Relaxed point defects in HfVIr (Cmcm)

Each is one defect in a periodic cell, named by the atoms that it adds and removes. Nearby atoms may have rearranged, and its site needn't be the most stable one. Unless it was free, the lattice is the bulk crystal's, which may come from another functional.

One V vacancy (Hf16Ir16V15), relaxed in r2SCAN:
47
Lattice="-5.4055 0 8.2619 -5.4055 0 -8.2619 5.4055 -8.6965 0" pbc="T T T"
Ir -1.366 -7.961 -6.196
V -2.693 -5.848 -6.196
Ir -4.077 -3.612 -6.196
V -5.406 -1.496 -6.196
Hf 0 -5.819 -4.63
Hf -2.748 -1.463 -4.646
V -2.699 -4.34 -4.14
V -5.406 -0.002 -4.102
Hf -2.698 -7.243 -3.611
Hf -5.406 -2.898 -3.581
V 0 -7.187 -2.053
Ir -4.071 -5.07 -2.066
Ir -1.335 -5.071 -2.065
Ir 1.335 -5.071 -2.065
V -2.703 -2.837 -2.065
Ir -1.368 -0.736 -2.108
Ir -6.774 -0.736 -2.023
Ir -4.037 -0.736 -2.023
Hf 0 -2.898 -0.551
Hf -2.708 -7.243 -0.52
Hf 2.708 -7.243 -0.52
Hf -5.406 -2.894 -0.447
V -8.105 -4.34 0.009
V -2.706 -4.34 0.009
V -5.406 0 0.087
Hf -5.406 -5.819 0.499
Hf 0 -5.814 0.512
Hf -8.153 -1.463 0.515
Hf -2.658 -1.463 0.515
Ir -4.04 -7.961 2.066
Ir -1.37 -7.979 2.065
Ir 1.37 -7.979 2.065
V -2.713 -5.848 2.065
Ir -6.723 -3.569 2.065
Ir -4.088 -3.569 2.065
Ir -1.329 -3.612 2.066
Hf 0 -5.814 3.619
Hf -2.658 -1.463 3.616
V -5.406 0 4.044
V -2.706 -4.34 4.122
Hf -5.406 -2.894 4.578
Hf -2.708 -7.243 4.651
V 0 -7.187 6.184
Ir -1.335 -5.07 6.196
V -2.703 -2.837 6.196
Ir -4.037 -0.736 6.154
V -5.406 -0.002 8.233
